Relaxed structures: I4/mmm In(101) on P-31m InSiTe3(0001)

13 cells of In(101) on 3 of InSiTe3(0001), with [35-3] along [1-100]; the film is strained by +2.9% and +2.2% in the plane and −4.3% along its normal. The learned potential PET-MAD placed the film on the substrate, for up to three pairs of terminations. DFT then relaxed up to 6 Å on each side of the interface, with the rest of the substrate held and the rest of the film rigid, and the same atoms of each slab alone.

The interface (In89Si24Te72), relaxed in r2SCAN+rVV10:
185
Lattice="0 12.2628 0 -10.6199 -6.1314 0 0 0 51.84" pbc="T T F"
Te -9.421 -4.061 6.569
Te -5.884 -2.082 6.566
Te -9.483 -0.005 6.568
Te -2.403 -0.005 6.568
Te -5.881 2.07 6.569
Te -9.424 4.049 6.566
Te -2.344 4.049 6.566
Te -5.943 6.126 6.568
Te -2.341 8.202 6.569
Si -7.083 -0.005 7.307
Si -3.543 6.126 7.307
Si -0.003 12.258 7.307
In -7.079 -4.085 8.457
In -10.618 -2.044 8.457
In -3.539 2.046 8.457
In -7.078 4.087 8.457
In 0.001 8.177 8.457
In -3.538 10.218 8.457
Si -7.08 0 9.606
Si 0 0 9.606
Si -3.54 6.132 9.606
Te -8.279 -2.077 10.346
Te -4.682 0 10.346
Te -8.279 2.077 10.346
Te -1.199 2.077 10.346
Te -4.739 4.055 10.346
Te -8.222 6.131 10.346
Te -1.142 6.131 10.346
Te -4.739 8.208 10.346
Te -1.199 10.186 10.346
Te -9.421 -4.055 13.757
Te -5.881 -2.077 13.757
Te -9.478 0 13.757
Te -2.398 0 13.757
Te -5.881 2.077 13.757
Te -9.421 4.055 13.757
Te -2.341 4.055 13.757
Te -5.938 6.131 13.757
Te -2.341 8.208 13.757
Si -7.08 0 14.499
Si 0 0 14.499
Si -3.54 6.131 14.499
In -7.08 -4.088 15.655
In -3.54 -2.044 15.655
In -3.54 2.044 15.655
In -7.08 4.088 15.655
In 0 4.088 15.655
In 0 8.175 15.655
Si -7.08 0 16.81
Si 0 0 16.81
Si -3.54 6.131 16.81
Te -8.279 -2.077 17.552
Te -4.682 0 17.552
Te -8.279 2.077 17.552
Te -1.199 2.077 17.552
Te -4.739 4.055 17.552
Te -8.222 6.131 17.552
Te -1.142 6.131 17.552
Te -4.739 8.208 17.552
Te -1.199 10.186 17.552
Te -9.421 -4.055 20.963
Te -5.881 -2.077 20.963
Te -9.478 0 20.963
Te -2.398 0 20.963
Te -5.881 2.077 20.963
Te -9.421 4.055 20.963
Te -2.341 4.055 20.963
Te -5.938 6.131 20.963
Te -2.341 8.208 20.963
Si -7.08 0 21.705
Si 0 0 21.705
Si -3.54 6.131 21.705
In -7.08 -4.088 22.861
In -3.54 -2.044 22.861
In -3.54 2.044 22.861
In -7.08 4.088 22.861
In 0 4.088 22.861
In 0 8.175 22.861
Si -7.08 0 24.017
Si 0 0 24.017
Si -3.54 6.131 24.017
Te -8.279 -2.077 24.759
Te -4.682 0 24.759
Te -8.279 2.077 24.759
Te -1.199 2.077 24.759
Te -4.739 4.055 24.759
Te -8.222 6.131 24.759
Te -1.142 6.131 24.759
Te -4.739 8.208 24.759
Te -1.199 10.186 24.759
Te -5.883 -2.038 28.043
Te -9.445 0.018 28.048
Te -2.342 4.086 28.041
Te -5.915 6.144 28.044
Te -9.431 -4.047 28.057
Te -2.372 -0.001 28.052
Te -5.888 2.074 28.053
Te -9.421 4.08 28.057
Te -2.339 8.21 28.056
Si -10.611 -6.118 28.833
Si -3.534 6.145 28.828
Si -7.073 0.013 28.853
In -7.064 -4.054 29.897
In -3.538 -2.041 29.905
In -10.598 2.042 29.909
In -3.548 2.052 29.889
In -7.06 4.107 29.905
In -0.007 4.116 29.906
Si -10.613 -6.119 31.146
Si -3.535 6.145 31.143
Si -7.073 0.01 31.172
Te -8.302 -2.059 31.899
Te -4.669 -0.015 31.898
Te -8.254 2.105 31.898
Te -1.205 2.081 31.886
Te -4.715 4.057 31.895
Te -8.216 6.148 31.89
Te -1.14 6.165 31.907
Te -4.739 8.217 31.896
Te -1.186 10.198 31.896
In -7.627 -3.364 34.911
In -4.559 -2.076 34.938
In -10.103 -0.924 34.923
In -3.747 1.283 34.946
In -6.373 3.368 34.944
In -0.24 2.039 34.95
In -9.705 2.387 34.971
In -2.848 4.396 34.97
In -8.802 5.568 34.99
In -5.402 6.538 34.987
In -2.25 7.745 34.963
In -1.437 11.193 34.967
In -6.987 0.151 35.088
In -8.32 -1.396 37.64
In -5.051 -0.291 37.648
In -7.633 1.981 37.637
In -4.306 3.015 37.618
In -0.982 3.861 37.639
In -6.75 5.265 37.649
In -0.232 7.081 37.641
In -5.837 8.606 37.628
In -9.115 -4.661 37.663
In -1.81 0.67 37.652
In -10.086 4.301 37.677
In -3.442 6.251 37.661
In -2.642 9.573 37.657
In -10.583 -6.062 40.186
In -9.766 -2.76 40.186
In -6.499 -1.817 40.186
In -3.231 -0.874 40.186
In -8.95 0.541 40.186
In -5.682 1.485 40.186
In -2.414 2.428 40.186
In -8.133 3.843 40.186
In -4.865 4.786 40.186
In -1.597 5.729 40.186
In -7.316 7.144 40.186
In -4.048 8.088 40.186
In -0.78 9.031 40.186
In -7.844 -3.224 42.712
In -4.576 -2.281 42.712
In -10.295 -0.866 42.712
In -7.027 0.077 42.712
In -3.76 1.021 42.712
In -0.492 1.964 42.712
In -9.478 2.435 42.712
In -6.21 3.379 42.712
In -2.943 4.322 42.712
In -8.661 5.737 42.712
In -5.393 6.68 42.712
In -2.126 7.624 42.712
In -1.309 10.925 42.712
In -9.19 -4.619 45.349
In -8.373 -1.318 45.349
In -5.105 -0.375 45.349
In -1.837 0.569 45.349
In -7.556 1.984 45.349
In -4.288 2.927 45.349
In -1.02 3.87 45.349
In -10.006 4.342 45.349
In -6.739 5.285 45.349
In -3.471 6.228 45.349
In -0.203 7.172 45.349
In -5.922 8.587 45.349
In -2.654 9.53 45.349

The strained slab of I4/mmm In(101) alone (In65), relaxed in r2SCAN+rVV10:
65
Lattice="0 12.2628 0 -10.6199 -6.1314 0 0 0 24" pbc="T T F"
In -7.835 -3.169 6.842
In -4.567 -2.226 6.842
In -10.286 -0.811 6.842
In -7.018 0.132 6.842
In -3.75 1.076 6.842
In -0.482 2.019 6.842
In -9.469 2.491 6.842
In -6.201 3.434 6.842
In -2.933 4.377 6.842
In -8.652 5.792 6.842
In -5.384 6.735 6.842
In -2.116 7.679 6.842
In -1.299 10.98 6.842
In -9.186 -4.573 9.476
In -8.369 -1.271 9.476
In -5.101 -0.328 9.476
In -1.833 0.615 9.476
In -7.552 2.03 9.476
In -4.284 2.974 9.476
In -1.016 3.917 9.476
In -10.002 4.389 9.476
In -6.735 5.332 9.476
In -3.467 6.275 9.476
In -0.2 7.218 9.476
In -5.918 8.633 9.476
In -2.65 9.577 9.476
In -10.535 -5.967 11.995
In -9.718 -2.666 11.995
In -6.45 -1.723 11.995
In -3.183 -0.779 11.995
In -8.901 0.636 11.995
In -5.633 1.579 11.995
In -2.366 2.522 11.995
In -8.084 3.937 11.995
In -4.816 4.88 11.995
In -1.549 5.824 11.995
In -7.267 7.239 11.995
In -4 8.182 11.995
In -0.732 9.125 11.995
In -7.796 -3.13 14.521
In -4.528 -2.187 14.521
In -10.246 -0.772 14.521
In -6.979 0.172 14.521
In -3.711 1.115 14.521
In -0.443 2.058 14.521
In -9.43 2.53 14.521
In -6.162 3.473 14.521
In -2.894 4.416 14.521
In -8.613 5.831 14.521
In -5.345 6.775 14.521
In -2.077 7.718 14.521
In -1.26 11.02 14.521
In -9.141 -4.525 17.158
In -8.324 -1.224 17.158
In -5.056 -0.28 17.158
In -1.789 0.663 17.158
In -7.507 2.078 17.158
In -4.24 3.021 17.158
In -0.972 3.964 17.158
In -9.958 4.436 17.158
In -6.69 5.379 17.158
In -3.423 6.323 17.158
In -0.155 7.266 17.158
In -5.873 8.681 17.158
In -2.606 9.624 17.158
